Relaxed crystal structures

YNbO4 (C2/c), relaxed in r2SCAN+rVV10:
{"group": "I2/c", "cell": {"a": 5.281, "b": 10.932, "c": 5.078, "beta": 94.17}, "sites": [["Y", "4e", 0, 0.6287, 0.25], ["Nb", "4e", 0, 0.1076, 0.25], ["O", "8f", 0.2463, 0.032, 0.0427], ["O", "8f", 0.1609, 0.2111, 0.4982]]}

YSbO3 (Pnma), relaxed in r2SCAN+rVV10:
{"group": "Pnma", "cell": {"a": 6.322, "b": 8.241, "c": 5.598}, "sites": [["Y", "4b", 0, 0, 0.5], ["Sb", "4c", 0.986, 0.25, 0.9814], ["O", "4c", 0.0474, 0.25, 0.3295], ["O", "8d", 0.1752, 0.0708, 0.8571]]}

YNbO4 (P2/c), relaxed in r2SCAN+rVV10:
{"group": "P2/a", "cell": {"a": 5.3, "b": 5.403, "c": 5.096, "beta": 95.6}, "sites": [["Y", "2e", 0.25, 0.7589, 0], ["Nb", "2f", 0.25, 0.295, 0.5], ["O", "4g", 0.4793, 0.441, 0.2633], ["O", "4g", 0.0938, 0.077, 0.2535]]}

YAsO3 (P21/c), relaxed in r2SCAN:
{"group": "P2_1/n", "cell": {"a": 6.153, "b": 6.717, "c": 6.564, "beta": 100.07}, "sites": [["Y", "4e", 0.2804, 0.1355, 0.13], ["As", "4e", 0.2357, 0.1674, 0.6073], ["O", "4e", 0.2336, 0.9721, 0.4288], ["O", "4e", 0.399, 0.3242, 0.4728], ["O", "4e", 0.4297, 0.0943, 0.8239]]}

YAsO3 (P21/c), relaxed in r2SCAN+rVV10:
{"group": "P2_1/n", "cell": {"a": 6.106, "b": 6.696, "c": 6.529, "beta": 99.7}, "sites": [["Y", "4e", 0.2794, 0.137, 0.1318], ["As", "4e", 0.2349, 0.1692, 0.6099], ["O", "4e", 0.2324, 0.9726, 0.4316], ["O", "4e", 0.3989, 0.3251, 0.4719], ["O", "4e", 0.433, 0.0975, 0.8248]]}

Y2O(TeO3)2 (P42/ncm), relaxed in r2SCAN:
{"group": "P4_2/ncm", "origin": 2, "cell": {"a": 10.844, "c": 5.325}, "sites": [["Y", "8h", 0.1312, 0.8688, 0], ["Te", "8i", 0.1298, 0.1298, 0.4637], ["O", "4b", 0.75, 0.25, 0.75], ["O", "8i", 0.0516, 0.0516, 0.198], ["O", "16j", 0.1907, -0.0043, 0.6524]]}

YAsO3 (Pna21), relaxed in r2SCAN+rVV10:
{"group": "Pna2_1", "cell": {"a": 5.581, "b": 5.421, "c": 9.001}, "sites": [["Y", "4a", 0.0286, 0.9734, 0.25], ["As", "4a", 0.0167, 0.4968, -0.0075], ["O", "4a", 0.3714, 0.1672, 0.3375], ["O", "4a", 0.3301, 0.7991, 0.0951], ["O", "4a", 0.8015, 0.3362, 0.8762]]}

YAsO3 (P21/m), relaxed in r2SCAN+rVV10:
{"group": "P2_1/m", "cell": {"a": 4.257, "b": 5.154, "c": 6.303, "beta": 116.28}, "sites": [["Y", "2e", 0.3552, 0.25, 0.6973], ["As", "2e", 0.0537, 0.25, 0.1389], ["O", "2e", 0.448, 0.25, 0.112], ["O", "4f", 0.1475, -0.0013, 0.3482]]}

YAsO3 (P21/c), relaxed in r2SCAN+rVV10:
{"group": "P2_1/c", "cell": {"a": 6.013, "b": 5.283, "c": 8.306, "beta": 106.55}, "sites": [["Y", "4e", 0.1953, 0.2395, 0.1653], ["As", "4e", 0.3625, 0.7284, 0.4676], ["O", "4e", 0.1396, 0.0017, 0.8827], ["O", "4e", 0.1729, 0.9887, 0.4344], ["O", "4e", 0.3941, 0.654, 0.6824]]}

CsYO2 (R-3m), relaxed in r2SCAN+rVV10:
{"group": "R-3m", "cell": {"a": 3.519, "c": 20.418}, "sites": [["Cs", "3a", 0, 0, 0], ["Y", "3b", 0, 0, 0.5], ["O", "6c", 0, 0, 0.2217]]}

YAsO3 (P21/c), relaxed in r2SCAN:
{"group": "P2_1/n", "cell": {"a": 6.762, "b": 6.837, "c": 6.44, "beta": 113.85}, "sites": [["Y", "4e", 0.2701, 0.1607, 0.1158], ["As", "4e", 0.3484, 0.1383, 0.6558], ["O", "4e", 0.2474, 0.9896, 0.4132], ["O", "4e", 0.3916, 0.3326, 0.4959], ["O", "4e", 0.136, 0.2225, 0.7188]]}

YAsO3 (P21/c), relaxed in r2SCAN+rVV10:
{"group": "P2_1/n", "cell": {"a": 6.093, "b": 8.089, "c": 6.366, "beta": 108.45}, "sites": [["Y", "4e", 0.2635, 0.107, 0.0315], ["As", "4e", 0.2691, 0.1625, 0.5432], ["O", "4e", 0.4107, 0.3566, 0.5655], ["O", "4e", 0.4604, 0.0702, 0.784], ["O", "4e", 0.0568, 0.2048, 0.6725]]}

YAsO3 (P41212), relaxed in r2SCAN+rVV10:
{"group": "P4_12_12", "cell": {"a": 6.716, "c": 12.482}, "sites": [["Y", "8b", 0.1172, 0.6849, 0.1288], ["As", "8b", 0.5867, 0.7195, 0.1125], ["O", "8b", 0.4299, 0.5115, 0.1248], ["O", "8b", 0.4192, 0.8684, 0.1944], ["O", "8b", 0.7908, 0.6653, 0.1967]]}

YAsO3 (C2/c), relaxed in r2SCAN+rVV10:
{"group": "C2/c", "cell": {"a": 9.397, "b": 9.382, "c": 12.549, "beta": 96.68}, "sites": [["Y", "8f", 0.7524, 0.4017, 0.8987], ["Y", "8f", 0.1244, 0.2792, 0.8681], ["As", "8f", 0.9666, 0.6556, 0.8669], ["As", "8f", 0.3676, 0.551, 0.8801], ["O", "8f", 0.9866, 0.4694, 0.8738], ["O", "8f", 0.8197, 0.6506, 0.9494], ["O", "8f", 0.1115, 0.7165, 0.9581], ["O", "8f", 0.0542, 0.0396, 0.8794], ["O", "8f", 0.864, 0.2178, 0.8091], ["O", "8f", 0.285, 0.429, 0.7866]]}
